Relaxed structures from a DFT study of gaseous SnCl3(OEt); name: trichloro(ethoxo)tin

They can include metastable forms and fragments. An ion may have rearranged or come apart. Learned potentials proposed many of the starting structures.

The neutral form of SnCl3(OEt) (2 C, 3 Cl, 5 H, 1 O and 1 Sn atoms, singlet), relaxed in ωB97X-D3(BJ):
12
pbc="F F F"
Sn -0.548 -1.719 -0.391
Cl -1.89 -3.019 -1.69
Cl -0.92 -2.261 1.797
Cl 1.653 -2.111 -0.88
C 0.487 1.19 0.873
C 0 1.134 -0.564
O -0.983 0.116 -0.77
H -0.355 1.304 1.559
H 1.035 0.281 1.144
H 1.169 2.032 1.009
H -0.491 2.07 -0.839
H 0.843 0.984 -1.249

The cation of SnCl3(OEt) (2 C, 3 Cl, 5 H, 1 O and 1 Sn atoms, charge +1, doublet), relaxed in ωB97X-D3(BJ):
12
pbc="F F F"
Sn -0.518 -2.027 -0.391
Cl -1.955 -2.766 -1.934
Cl -0.956 -2.438 1.768
Cl 1.664 -2.025 -0.944
C 0.503 1.317 0.928
C -0.022 1.029 -0.58
O -0.932 0.047 -0.426
H -0.345 1.583 1.554
H 1.027 0.438 1.299
H 1.187 2.156 0.79
H -0.511 1.951 -0.906
H 0.859 0.736 -1.159

The anion of SnCl3(OEt) (2 C, 3 Cl, 5 H, 1 O and 1 Sn atoms, charge -1, doublet), relaxed in ωB97X-D3(BJ):
12
pbc="F F F"
Sn -0.802 1.94 -1.017
Cl -1.475 2.624 1.199
Cl 1.073 3.437 -1.673
Cl -2.736 0.522 -1.766
C 1.055 -1.544 0.618
C -0.102 -0.636 0.23
O 0.399 0.445 -0.521
H 1.785 -0.992 1.217
H 1.559 -1.916 -0.278
H 0.696 -2.4 1.201
H -0.844 -1.202 -0.349
H -0.609 -0.278 1.139
